Relaxed structures: P63/mmc Hf2S(0001) on R-3 ZnPdF6(0001)

9 cells of Hf2S(0001) on 4 of ZnPdF6(0001), with [1-210] along [1-210]; the film is strained by −3.6% and −3.6% in the plane and +2.2% along its normal. The learned potential PET-MAD placed the film on the substrate, for up to three pairs of terminations. DFT then relaxed up to 6 Å on each side of the interface, with the rest of the substrate held and the rest of the film rigid, and the same atoms of each slab alone.

The interface (96 F, 36 Hf, 16 Pd, 18 S and 16 Zn atoms), relaxed in r2SCAN+rVV10:
182
Lattice="-9.7287 0 0 4.8644 -8.4253 0 0 0 43.2" pbc="T T F"
F -0.65 -6.898 7.242
F -3.511 -5.685 7.185
F -3.082 -2.685 7.242
F -5.943 -1.473 7.185
F 3.942 -7.001 7.323
F -5.75 -4.311 7.276
F -0.655 -4.276 7.3
F 1.51 -2.788 7.323
F -8.183 -0.099 7.276
F -3.087 -0.063 7.3
F 1.652 -5.588 7.377
F -0.78 -1.376 7.377
Zn -2.376 -6.986 8.091
Zn -4.808 -2.773 8.091
Pd -5.026 -5.69 8.367
Pd 0.124 -5.559 8.391
Pd -7.458 -1.477 8.367
Pd -2.308 -1.346 8.391
F -4.072 -7.016 9.449
F -1.628 -5.615 9.437
F -4.124 -4.224 9.43
F -6.505 -2.804 9.449
F -4.06 -1.403 9.437
F -6.556 -0.012 9.43
F 0.776 -6.996 9.581
F 3.252 -5.644 9.612
F 0.823 -4.231 9.589
F -1.656 -2.784 9.581
F 0.82 -1.431 9.612
F -1.609 -0.018 9.589
Zn 0.018 -8.401 10.725
Zn -2.415 -4.188 10.725
Zn 2.417 -4.228 10.758
Zn -0.016 -0.015 10.758
F -3.228 -8.367 11.863
F 1.636 -8.367 11.863
F -0.869 -7.038 11.863
F 3.995 -7.038 11.863
F -3.199 -5.659 11.863
F 1.665 -5.659 11.863
F -5.66 -4.154 11.863
F -0.796 -4.154 11.863
F -3.301 -2.825 11.863
F 1.563 -2.825 11.863
F -5.632 -1.446 11.863
F -0.767 -1.446 11.863
Pd -2.432 -7.021 12.982
Pd 2.432 -7.021 12.982
Pd -4.864 -2.808 12.982
Pd 0 -2.808 12.982
F -1.665 -8.383 14.1
F 3.2 -8.383 14.1
F -3.995 -7.005 14.1
F 0.869 -7.005 14.1
F -1.636 -5.676 14.1
F 3.228 -5.676 14.1
F -4.097 -4.17 14.1
F 0.767 -4.17 14.1
F -6.428 -2.792 14.1
F -1.563 -2.792 14.1
F -4.068 -1.463 14.1
F 0.796 -1.463 14.1
Zn -4.864 -5.617 15.256
Zn 0 -5.617 15.256
Zn -7.296 -1.404 15.256
Zn -2.432 -1.404 15.256
F -5.632 -7.063 16.413
F -0.767 -7.063 16.413
F -3.228 -5.558 16.413
F 1.636 -5.558 16.413
F -5.733 -4.229 16.413
F -0.869 -4.229 16.413
F -8.064 -2.851 16.413
F -3.2 -2.851 16.413
F -5.66 -1.345 16.413
F -0.796 -1.345 16.413
F -8.166 -0.017 16.413
F -3.301 -0.017 16.413
Pd -2.432 -4.213 17.531
Pd 2.432 -4.213 17.531
Pd -4.864 0 17.531
Pd 0 0 17.531
F -1.563 -8.409 18.65
F 3.301 -8.409 18.65
F -4.069 -7.08 18.65
F 0.796 -7.08 18.65
F -1.665 -5.575 18.65
F 3.2 -5.575 18.65
F -3.995 -4.196 18.65
F 0.869 -4.196 18.65
F -6.501 -2.867 18.65
F -1.636 -2.867 18.65
F -4.097 -1.362 18.65
F 0.767 -1.362 18.65
Zn -2.451 -7.055 19.806
Zn 2.448 -6.997 19.77
Zn -4.882 -2.833 19.804
Zn 0.018 -2.788 19.773
F 1.632 -5.585 20.902
F -5.66 -4.247 20.919
F 1.606 -2.803 20.947
F -0.777 -1.364 20.906
F 1.635 -8.393 21.05
F 4.034 -7.023 20.952
F -0.811 -4.2 21.02
F -3.17 -2.76 21.046
F -8.07 -0.034 20.956
F -0.752 -6.989 21.076
F -3.27 -5.623 21.056
F -5.688 -1.414 21.077
Pd -5.004 -5.668 22.116
Pd 0.158 -5.535 22.142
Pd -7.42 -1.474 22.137
Pd -2.258 -1.322 22.135
Zn -2.481 -4.242 22.346
Zn -4.904 -0.014 22.373
F 3.2 -5.657 23.161
F -4.21 -4.307 23.239
F 0.923 -4.216 23.185
F -1.554 -2.753 23.228
F 0.789 -1.447 23.192
F -1.502 -0.039 23.235
F -4.221 -6.927 23.252
F 0.864 -6.941 23.283
F -1.387 -5.526 23.334
F -6.641 -2.758 23.252
F -3.804 -1.323 23.313
F -6.618 -0.141 23.287
S -4.372 -7.62 25.991
S -1.128 -7.603 25.997
S 2.105 -7.606 25.973
S -6.002 -4.784 25.992
S -2.752 -4.79 25.997
S 0.488 -4.793 26.011
S -7.622 -1.985 26.016
S -4.393 -1.996 26.006
S -1.122 -1.983 26.009
Hf 3.744 -6.674 27.538
Hf -2.747 -6.678 27.567
Hf 0.502 -6.676 27.57
Hf -4.37 -3.872 27.59
Hf -1.122 -3.866 27.584
Hf 2.123 -3.863 27.581
Hf -5.993 -1.058 27.591
Hf -2.748 -1.059 27.552
Hf 0.503 -1.058 27.595
Hf -4.356 -5.755 30.085
Hf -1.11 -5.751 30.088
Hf 2.137 -5.75 30.089
Hf -5.977 -2.938 30.095
Hf -2.73 -2.934 30.09
Hf 0.513 -2.942 30.096
Hf -7.594 -0.129 30.095
Hf -4.349 -0.133 30.092
Hf -1.115 -0.128 30.09
S -4.351 -7.622 31.898
S -1.108 -7.622 31.898
S 2.135 -7.622 31.898
S -5.973 -4.813 31.898
S -2.73 -4.813 31.898
S 0.513 -4.813 31.898
S -7.594 -2.005 31.898
S -4.351 -2.005 31.898
S -1.108 -2.005 31.898
Hf -4.351 -5.748 33.685
Hf -1.108 -5.748 33.685
Hf 2.135 -5.748 33.685
Hf -5.973 -2.939 33.685
Hf -2.73 -2.939 33.685
Hf 0.513 -2.939 33.685
Hf -7.594 -0.131 33.685
Hf -4.351 -0.131 33.685
Hf -1.108 -0.131 33.685
Hf -2.724 -6.684 36.045
Hf 0.519 -6.684 36.045
Hf 3.761 -6.684 36.045
Hf -4.346 -3.876 36.045
Hf -1.103 -3.876 36.045
Hf 2.14 -3.876 36.045
Hf -5.967 -1.067 36.045
Hf -2.724 -1.067 36.045
Hf 0.519 -1.067 36.045

The strained slab of P63/mmc Hf2S(0001) alone (36 Hf and 18 S atoms), relaxed in r2SCAN+rVV10:
54
Lattice="-9.7287 0 0 4.8644 -8.4253 0 0 0 23.04" pbc="T T F"
S -4.383 -7.605 6.467
S -1.141 -7.605 6.468
S 2.102 -7.605 6.467
S -6.005 -4.796 6.468
S -2.762 -4.797 6.468
S 0.48 -4.796 6.468
S -7.626 -1.988 6.467
S -4.384 -1.988 6.468
S -1.141 -1.989 6.467
Hf -2.753 -6.674 8.059
Hf 0.489 -6.674 8.058
Hf 3.732 -6.674 8.058
Hf -4.375 -3.865 8.059
Hf -1.132 -3.866 8.06
Hf 2.111 -3.865 8.059
Hf -5.996 -1.057 8.059
Hf -2.753 -1.057 8.057
Hf 0.49 -1.057 8.057
Hf -4.364 -5.744 10.563
Hf -1.121 -5.745 10.563
Hf 2.122 -5.744 10.563
Hf -5.985 -2.936 10.563
Hf -2.743 -2.936 10.563
Hf 0.501 -2.935 10.563
Hf -7.607 -0.128 10.563
Hf -4.364 -0.127 10.563
Hf -1.121 -0.128 10.562
S -4.362 -7.617 12.373
S -1.119 -7.617 12.373
S 2.123 -7.617 12.373
S -5.984 -4.809 12.373
S -2.741 -4.809 12.373
S 0.502 -4.809 12.373
S -7.605 -2.001 12.373
S -4.362 -2.001 12.373
S -1.119 -2.001 12.373
Hf -4.362 -5.744 14.161
Hf -1.12 -5.744 14.161
Hf 2.123 -5.744 14.161
Hf -5.984 -2.935 14.161
Hf -2.741 -2.935 14.161
Hf 0.502 -2.935 14.161
Hf -7.605 -0.127 14.161
Hf -4.362 -0.127 14.161
Hf -1.12 -0.127 14.161
Hf -2.736 -6.68 16.521
Hf 0.507 -6.68 16.521
Hf 3.75 -6.68 16.521
Hf -4.357 -3.872 16.521
Hf -1.114 -3.872 16.521
Hf 2.129 -3.872 16.521
Hf -5.979 -1.063 16.521
Hf -2.736 -1.063 16.521
Hf 0.507 -1.063 16.521
